Relaxed structures from a DFT study of an ordered monolayer of the phosphonic acid C12H27O3P (R-PO(OH)2 → RPO3H* + H*, R = dodecyl, H* on a surface anion) on bare monoclinic HfO2(-111)

They can include metastable forms, forms that only their symmetry keeps from distorting, and reference structures, such as a clean host or a free molecule. Many lattices were held, and may come from another functional. Learned potentials proposed many of the starting structures, and made any amorphous part.

A slab (24 C, 54 H, 12 Hf, 30 O and 2 P atoms), relaxed in rev-vdW-DF2 with the first 12 atoms held:
122
Lattice="6.2653 3.6776 0 -5.6051 3.6776 0 0 0 48" pbc="T T F"
O -3.946 3.174 1
O 4.985 4.093 1.448
O -1.22 4.177 1.553
Hf -2.428 2.306 1.904
O 2.559 4.306 1.949
O 1.771 1.988 2.135
Hf 3.791 2.556 2.16
Hf 0.645 3.773 2.445
Hf -5.026 3.994 2.425
O 0.221 5.776 2.943
O -0.571 2.208 3.154
O -3.358 3.061 3.492
O 3.73 2.891 4.132
O 1.031 3.854 4.506
O 0.228 0.257 4.74
Hf -0.125 5.707 5.067
O -1.389 4.095 5.236
Hf -0.285 2.249 5.266
O -2.226 1.67 5.53
Hf -3.336 3.48 5.486
Hf 2.786 3.776 5.762
O 1.778 1.817 6.006
O 1.635 5.596 6.303
O 4.485 2.897 6.64
O -0.283 2.591 7.306
O -3.017 3.595 7.671
O 2.401 3.631 7.873
Hf 1.414 1.698 8.104
O -5.404 3.772 8.485
Hf 1.952 5.628 8.486
O -0.026 5.035 8.616
Hf 4.491 3.261 8.688
Hf -1.251 3.429 8.937
O -2.294 1.551 9.087
O -2.482 5.34 9.425
O 0.488 2.548 9.759
H -2.498 5.352 10.406
H 0.485 1.894 10.521
O 1.752 5.831 10.638
O 4.95 3.032 10.784
O -1.636 3.601 11.04
P 0.721 6.688 11.467
H 2.989 5.377 11.622
O 0.644 0.756 11.653
P -1.718 2.973 12.423
O 3.68 5.333 12.37
H 0.111 1.776 12.504
O -0.338 2.583 13.036
H -3.438 4.374 13.06
H 0.226 4.943 13.065
C 0.615 5.971 13.137
H -1.875 5.093 13.399
C -2.456 4.166 13.518
H 1.655 5.869 13.49
H 4.37 3.262 13.768
H -0.461 0.539 14.005
C 5.423 3.19 14.096
C -2.616 3.825 15
H -3.14 2.861 15.13
H 1.185 1.31 15.217
H 2.662 2.244 15.349
H -1.626 3.706 15.478
C -0.135 6.532 15.595
C -3.404 4.963 15.652
H -0.597 5.552 15.809
H 0.917 6.455 15.932
H 3.71 4.041 15.997
H -1.048 1.259 16.065
C 4.755 3.975 16.362
C 2.099 1.262 17.172
H 0.328 2.495 17.231
H 1.837 3.4 17.259
H -4.012 4.017 17.513
H -2.492 4.912 17.616
C 1.345 2.496 17.668
C 4.734 3.906 17.892
H -1.783 2.364 18.087
H 2.97 5.143 18.071
H 4.248 2.974 18.233
H 5.769 3.871 18.284
C 4.002 5.122 18.474
H -0.53 3.873 19.146
H 0.981 4.779 19.139
C 1.24 2.634 19.183
H 0.739 1.744 19.608
H 2.255 2.647 19.625
C 0.485 3.898 19.59
C 3.94 5.202 20.001
H -4.095 2.768 20.066
H -2.584 3.671 20.062
H -1.299 1.523 20.416
H 3.452 4.296 20.406
C -3.07 2.772 20.486
H -1.4 5.34 21.018
H 0.111 6.246 21.012
C 0.369 4.101 21.099
H 1.382 4.131 21.543
C -0.39 5.373 21.472
H -0.129 3.223 21.552
H 0.683 0.494 22.01
H 2.198 1.393 22.011
C -3.155 2.921 22.008
H -2.135 2.933 22.435
C -3.903 4.182 22.445
H 2.616 5.709 22.442
H 3.327 3.168 22.862
H 4.842 4.062 22.862
C -0.52 5.597 22.978
C 4.329 3.202 23.329
H -1.029 4.73 23.438
H 0.487 5.627 23.434
H -0.181 1.94 23.979
H 1.346 2.845 23.985
C -4.006 4.352 23.962
C 0.848 1.942 24.374
H -4.504 3.466 24.396
H -2.99 4.364 24.396
C 4.187 3.442 24.832
H 3.643 4.378 25.042
H 3.636 2.62 25.316
H 5.172 3.512 25.318
H 0.784 2.04 25.469

A slab (24 C, 54 H, 12 Hf, 30 O and 2 P atoms), relaxed in rev-vdW-DF2 with the first 12 atoms held:
122
Lattice="6.2653 3.6776 0 -5.6051 3.6776 0 0 0 48" pbc="T T F"
O -3.946 3.174 1
O 4.985 4.093 1.448
O -1.22 4.177 1.553
Hf -2.428 2.306 1.904
O 2.559 4.306 1.949
O 1.771 1.988 2.135
Hf 3.791 2.556 2.16
Hf 0.645 3.773 2.445
Hf -5.026 3.994 2.425
O 0.221 5.776 2.943
O -0.571 2.208 3.154
O -3.358 3.061 3.492
O 3.732 2.896 4.13
O 1.031 3.853 4.504
O 0.228 0.258 4.741
Hf -0.124 5.706 5.064
O -1.39 4.095 5.23
Hf -0.284 2.251 5.27
O -2.223 1.672 5.539
Hf -3.335 3.481 5.486
Hf 2.784 3.777 5.758
O 1.782 1.817 6.003
O 1.635 5.594 6.295
O 4.479 2.891 6.636
O -0.266 2.615 7.309
O -3.005 3.602 7.677
O 2.409 3.63 7.874
Hf 1.425 1.699 8.101
O -5.411 3.781 8.432
Hf 1.959 5.632 8.483
O -0.038 5.049 8.631
Hf 4.498 3.259 8.673
Hf -1.244 3.424 8.949
O -2.276 1.548 9.066
O -2.472 5.339 9.458
O 0.503 2.542 9.757
H -2.552 5.34 10.436
H 0.54 1.907 10.531
O 1.728 5.871 10.545
O 4.976 3.199 10.852
O -1.603 3.53 11.063
P 0.81 6.715 11.452
O 0.778 0.76 11.668
H 4.196 4.48 11.725
P -1.597 2.859 12.428
O 3.904 5.159 12.418
H 0.315 1.828 12.528
H 0.303 4.904 12.947
O -0.152 2.643 13.007
C 0.711 5.917 13.081
H -3.411 4.123 13.151
H 1.756 5.766 13.397
H -1.874 4.896 13.468
C -2.413 3.938 13.576
H 4.474 3.137 13.811
H -0.37 0.442 14.053
C -0.068 6.756 14.104
C -2.498 3.557 15.053
H -3.013 2.587 15.179
H 1.326 1.057 15.346
H 2.82 1.96 15.5
H -1.486 3.432 15.481
C 0.006 6.342 15.582
H -0.441 5.344 15.742
C -3.258 4.674 15.766
H 1.06 6.26 15.905
H 3.838 3.803 16.057
H -0.932 1.036 16.161
C 4.885 3.733 16.413
C -3.346 4.59 17.284
H 0.498 2.151 17.387
H 2.011 3.046 17.442
H -3.856 3.659 17.595
H -2.329 4.54 17.719
C 1.515 2.133 17.824
C 4.873 3.594 17.939
H -1.635 2.041 18.218
H 4.384 2.649 18.239
H 3.115 4.829 18.172
H 5.909 3.538 18.324
C 4.147 4.788 18.572
C 1.406 2.228 19.341
H -0.351 3.484 19.312
H 1.169 4.374 19.341
H 0.894 1.333 19.74
H 2.418 2.222 19.789
C 0.658 3.49 19.768
C 4.086 4.819 20.102
H -2.423 3.287 20.216
H 2.325 6.073 20.191
H -1.154 1.122 20.517
H 3.591 3.906 20.48
C -2.918 2.382 20.617
H -1.234 4.919 21.192
H 0.285 5.812 21.209
C 0.525 3.665 21.278
H 0.011 2.786 21.709
H 1.531 3.679 21.737
C -0.229 4.94 21.656
C -3.01 2.499 22.141
H -4.772 3.756 22.159
H -3.254 4.649 22.174
H -1.992 2.499 22.575
C -3.754 3.757 22.595
H 2.754 5.282 22.555
H 3.475 2.724 23.041
H 4.99 3.619 23.048
C -0.372 5.154 23.162
C 4.476 2.758 23.513
H -0.887 4.284 23.611
H 0.631 5.178 23.627
H -0.033 1.5 24.145
C -3.86 3.909 24.114
H 1.496 2.402 24.163
C 0.996 1.495 24.54
H -4.361 3.019 24.536
H -2.844 3.913 24.551
C 4.328 2.994 25.015
H 3.777 3.924 25.226
H -1.821 5.843 25.497
H -0.292 6.749 25.503
H 0.932 1.581 25.636

A slab (12 C, 27 H, 12 Hf, 27 O and 1 P atoms), relaxed in rev-vdW-DF2 with the first 12 atoms held:
79
Lattice="6.2653 3.6776 0 -5.6051 3.6776 0 0 0 48" pbc="T T F"
O -3.946 3.174 1
O 4.985 4.093 1.448
O -1.22 4.177 1.553
Hf -2.428 2.306 1.904
O 2.559 4.306 1.949
O 1.771 1.988 2.135
Hf 3.791 2.556 2.16
Hf 0.645 3.773 2.445
Hf -5.026 3.994 2.425
O 0.221 5.776 2.943
O -0.571 2.208 3.154
O -3.358 3.061 3.492
O 3.72 2.887 4.122
O 1.03 3.829 4.504
O 0.245 0.28 4.738
Hf -0.12 5.709 5.049
Hf -0.278 2.254 5.302
O -1.379 4.099 5.261
O -2.219 1.678 5.512
Hf -3.332 3.481 5.485
Hf 2.787 3.791 5.741
O 1.803 1.815 6.077
O 1.631 5.597 6.252
O 4.496 2.941 6.582
O -0.287 2.598 7.367
O -2.991 3.441 7.684
O 2.485 3.741 7.883
Hf 1.463 1.653 8.161
O -5.403 3.776 8.445
O -0.025 5.086 8.41
Hf 1.926 5.668 8.473
Hf 4.45 3.185 8.626
Hf -1.196 3.579 8.955
O -2.4 5.318 9.221
O -2.299 1.647 9.441
O 0.47 2.487 9.781
H 3.966 5.096 10.398
O 1.529 5.44 10.523
H 0.783 2.841 10.632
O 4.982 3.134 10.676
O -0.702 4.286 11.077
P 0.129 5.576 11.235
H -4.759 4.024 11.992
H -3.674 2.985 12.91
C -4.678 3.446 12.931
C 0.518 6.006 12.941
H 1.93 2.293 13.032
H -0.423 6.355 13.4
H 0.852 5.117 13.499
C 1.94 1.809 14.03
C 0.829 0.758 14.09
H -0.156 1.261 14.051
H 3.043 4.352 14.081
H -2.682 4.982 14.104
H 0.862 3.412 15
H -2.23 2.806 15.126
C 1.828 2.881 15.112
H -4.736 3.905 15.06
C 2.975 3.892 15.088
H 3.933 3.358 15.239
H 1.88 5.518 15.999
C -2.278 2.324 16.123
H 1.789 2.399 16.108
C 2.842 4.99 16.143
H -1.316 1.792 16.249
H -1.171 4.858 16.173
H -3.359 3.939 17.08
H 2.783 4.526 17.146
H 5.468 3.299 17.18
C -2.398 3.402 17.201
C -1.247 4.409 17.183
H -0.291 3.876 17.349
H 3.256 2.374 18.05
H -2.445 2.919 18.197
C -1.392 5.524 18.219
C -0.238 6.526 18.182
H 0.721 6.037 18.421
H 5.22 3.669 18.903
H -1.465 5.078 19.227

A slab (12 C, 27 H, 12 Hf, 27 O and 1 P atoms), relaxed in rev-vdW-DF2 with the first 12 atoms held:
79
Lattice="6.2653 3.6776 0 -5.6051 3.6776 0 0 0 48" pbc="T T F"
O -3.946 3.174 1
O 4.985 4.093 1.448
O -1.22 4.177 1.553
Hf -2.428 2.306 1.904
O 2.559 4.306 1.949
O 1.771 1.988 2.135
Hf 3.791 2.556 2.16
Hf 0.645 3.773 2.445
Hf -5.026 3.994 2.425
O 0.221 5.776 2.943
O -0.571 2.208 3.154
O -3.358 3.061 3.492
O 3.727 2.888 4.136
O 1.035 3.855 4.505
O 0.224 0.25 4.744
Hf -0.126 5.701 5.057
O -1.39 4.092 5.229
Hf -0.285 2.249 5.272
O -2.227 1.668 5.527
Hf -3.334 3.485 5.483
Hf 2.791 3.757 5.777
O 1.769 1.813 6.003
O 1.634 5.582 6.302
O 4.484 2.875 6.644
O -0.226 2.648 7.309
O -3.045 3.677 7.663
O 2.367 3.56 7.91
Hf 1.404 1.695 8.144
Hf 1.93 5.613 8.437
O -2.231 1.559 8.582
O -5.405 3.751 8.624
Hf 4.477 3.241 8.693
O -0.056 5.05 8.709
Hf -1.293 3.394 8.931
O -2.474 5.252 9.545
O 0.471 2.544 9.833
H 3.025 1.837 10.482
O 2.119 5.345 10.498
H 0.226 2.021 10.618
O 4.186 3.836 10.777
O -1.91 2.785 10.894
P 3.507 5.183 11.181
H -0.167 1.392 12.703
C 3.233 5.134 12.969
H 2.285 5.672 13.146
H 3.063 4.077 13.241
H -1.792 3.135 13.5
H 2.296 1.591 13.636
C -0.545 1.397 13.743
C -1.912 2.082 13.805
H 5.63 4.011 14.036
H 0.501 3.182 14.358
C 1.867 1.537 14.657
C 0.454 2.116 14.652
H -0.947 5.474 14.661
H -2.243 2.101 14.86
H -3.777 4.139 14.915
H 2.794 3.347 15.4
C 2.784 2.267 15.641
H 0.062 2.108 15.69
C -1.387 5.42 15.677
H 1.377 5.568 15.756
H -1.396 4.346 15.945
H 5.169 3.564 16.363
H 2.347 2.197 16.658
C -0.493 6.177 16.66
C 0.918 5.599 16.765
H -2.599 1.913 16.887
H 0.855 4.546 17.099
H -4.313 3.736 17.336
H -0.963 6.169 17.663
C 1.832 6.378 17.712
C -3.055 2.06 17.884
H -1.944 3.881 18.337
H 3.087 4.723 18.307
H 1.345 6.468 18.702
C -2.107 2.876 18.76
H -1.123 2.388 18.855
H -2.516 3.006 19.776

A slab (12 C, 27 H, 12 Hf, 27 O and 1 P atoms), relaxed in rev-vdW-DF2 with the first 12 atoms held:
79
Lattice="6.2653 3.6776 0 -5.6051 3.6776 0 0 0 48" pbc="T T F"
O -3.946 3.174 1
O 4.985 4.093 1.448
O -1.22 4.177 1.553
Hf -2.428 2.306 1.904
O 2.559 4.306 1.949
O 1.771 1.988 2.135
Hf 3.791 2.556 2.16
Hf 0.645 3.773 2.445
Hf -5.026 3.994 2.425
O 0.221 5.776 2.943
O -0.571 2.208 3.154
O -3.358 3.061 3.492
O 3.728 2.891 4.135
O 1.035 3.855 4.505
O 0.224 0.252 4.745
Hf -0.126 5.701 5.055
O -1.39 4.093 5.225
Hf -0.285 2.251 5.274
O -2.225 1.669 5.531
Hf -3.333 3.487 5.483
Hf 2.79 3.759 5.776
O 1.77 1.815 6.003
O 1.634 5.584 6.3
O 4.48 2.872 6.641
O -0.222 2.656 7.313
O -3.042 3.676 7.662
O 2.372 3.566 7.913
Hf 1.41 1.695 8.144
Hf 1.935 5.622 8.435
O -2.226 1.565 8.587
O -5.41 3.76 8.611
Hf 4.475 3.24 8.684
O -0.052 5.057 8.717
Hf -1.282 3.389 8.942
O -2.475 5.232 9.546
O 0.497 2.559 9.833
H 3.029 1.85 10.475
O 2.132 5.432 10.503
H 0.24 2.062 10.631
O 4.126 3.815 10.754
O -1.839 2.741 10.928
P 3.508 5.183 11.185
H -0.999 6.274 12.782
C 3.207 5.095 12.962
H 2.279 4.512 13.096
H -3.282 2.452 13.277
H -0.944 1.218 13.463
C 4.386 2.962 13.799
H 0.074 4.168 13.789
C 4.347 4.493 13.8
H 3.381 2.577 14.063
H 0.812 6.465 14.524
H 1.174 2.084 14.834
C -0.148 4.547 14.806
H 4.227 4.842 14.842
C -0.192 6.075 14.78
H -1.154 4.154 15.057
H 1.876 4.402 15.56
C 0.941 2.471 15.846
C 0.875 3.997 15.802
H -0.408 6.451 15.801
H -3.365 3.688 15.887
H -0.057 2.067 16.098
H 2.974 2.321 16.583
C 1.97 1.932 16.842
H 0.637 4.38 16.814
H -2.345 1.613 16.925
C -3.593 4.082 16.898
H -4.6 3.698 17.15
H -1.566 3.906 17.641
C -2.547 1.999 17.942
H 1.744 2.329 17.851
C -2.576 3.528 17.896
H 2.714 5.301 18.211
H -0.496 1.788 18.656
C -1.51 1.439 18.914
H -2.802 3.92 18.906
H 4.767 4.015 18.903
H -1.718 1.762 19.947
